Relaxed structures from a DFT study of the aqueous cleavage of the Ge-Si bond of Ge(SiH3)(OH)2-SiH3 (a cluster model of SiGe) by F⁻ with NH4⁺; 3 further explicit waters, its parts already together

They can include metastable forms and fragments. Learned potentials proposed many of the starting structures.

The reactants' complex (1 F, 1 Ge, 18 H, 1 N, 5 O and 2 Si atoms, singlet), relaxed in B3LYP-D4 in a continuum of water:
28
pbc="F F F"
O -0.291 -1.461 0.256
Ge 1.242 -0.524 0.587
O 0.807 1.25 0.549
Si 2.799 -0.987 -1.192
Si 1.685 -0.982 2.897
F -2.006 1.352 -2.046
N -2.035 1.54 0.601
O 0.45 2.194 -1.989
O -2.515 -1.07 1.74
O -1.256 -1.107 -2.249
H -0.614 -1.359 -0.68
H 0.77 1.603 -0.379
H 3.14 -2.431 -1.177
H 4.03 -0.18 -0.998
H 2.167 -0.634 -2.488
H 2.883 -0.226 3.339
H 0.503 -0.56 3.691
H 1.917 -2.437 3.079
H -2.148 1.48 -0.45
H -1.013 1.573 0.791
H -2.498 2.374 0.971
H -2.41 0.685 1.058
H 0.949 1.69 -2.649
H -0.496 1.886 -2.083
H -2.287 -1.107 2.681
H -1.672 -1.283 1.26
H -0.539 -1.124 -2.901
H -1.562 -0.153 -2.219

The products' complex (1 F, 1 Ge, 18 H, 1 N, 5 O and 2 Si atoms, singlet), relaxed in B3LYP-D4 in a continuum of water:
28
pbc="F F F"
O -1.77 0.978 2.752
Ge -0.804 0.904 1.209
O -0.914 -0.748 0.44
Si 0.009 2.834 0.065
Si 0.649 -0.256 -2.709
F -2.589 1.364 0.298
N 1.149 -2.543 0.473
O -3.241 -0.634 -1.257
O 2.958 -0.415 0.871
O 0.78 0.482 2.148
H -2.689 1.187 2.521
H -1.671 -0.843 -0.174
H -0.389 2.787 -1.361
H -0.606 4.024 0.706
H 1.486 2.939 0.166
H -0.751 0.22 -2.799
H 0.667 -1.716 -2.448
H 1.354 0.45 -1.614
H 1.977 -1.915 0.587
H 1.229 -3.08 -0.397
H 1.093 -3.191 1.265
H 0.293 -1.926 0.445
H 1.344 0.016 -3.992
H -2.921 -0.447 -2.153
H 3.667 -0.504 1.524
H 2.195 -0.002 1.364
H -3.135 0.219 -0.766
H 0.628 -0.185 2.835

An intermediate (1 F, 1 Ge, 18 H, 1 N, 5 O and 2 Si atoms, singlet), relaxed in B3LYP-D4 in a continuum of water:
28
pbc="F F F"
O 1.109 0.715 2.167
Ge 1.413 0.328 0.325
O 0.206 1.62 -0.226
Si 3.678 1.005 -0.049
Si 0.669 -1.945 0.379
F 1.481 -0.088 -1.828
N -2.377 0.922 0.546
O -0.77 -0.328 -3.09
O -2.963 -0.894 -1.565
O -1.344 0.015 3.036
H 1.327 1.63 2.402
H 0.236 1.649 -1.196
H 4.31 1.536 1.19
H 3.711 2.066 -1.089
H 4.474 -0.157 -0.52
H 1.689 -2.804 -0.275
H 0.471 -2.431 1.771
H -0.615 -2.08 -0.353
H -1.46 1.312 0.218
H -2.695 0.215 -0.154
H -2.2 0.482 1.473
H -3.075 1.666 0.637
H -0.63 -0.951 -3.818
H 0.109 -0.269 -2.617
H -2.152 -0.74 -2.116
H -2.886 -1.813 -1.266
H -0.417 0.265 2.766
H -1.3 -0.928 3.252

An intermediate (1 F, 1 Ge, 18 H, 1 N, 5 O and 2 Si atoms, singlet), relaxed in B3LYP-D4 in a continuum of water:
28
pbc="F F F"
O -1.395 0.589 1.791
Ge -0.504 1.628 0.644
O -0.767 1.032 -1.024
Si 1.744 2.037 1.348
Si 2.246 0.664 -2.333
F -1.468 3.143 0.64
N 0.655 -1.973 -0.347
O -3.568 -0.705 0.866
O 0.228 -1.56 2.403
O -2.011 -1.359 -1.28
H -2.234 0.178 1.436
H -1.626 -0.444 -1.298
H 2.492 0.774 1.176
H 2.287 3.126 0.509
H 1.686 2.437 2.774
H 2.243 0.731 -3.853
H 3.257 -0.467 -2.178
H 3.194 1.823 -2.065
H 1.164 -2.833 -0.573
H 1.135 -1.16 -0.778
H 0.597 -1.844 0.693
H -0.307 -2.007 -0.736
H -4.3 -0.13 0.595
H -3.159 -1.018 0.022
H 0.98 -1.227 2.915
H -0.373 -0.784 2.293
H 0.141 0.877 -1.462
H -2.337 -1.531 -2.176
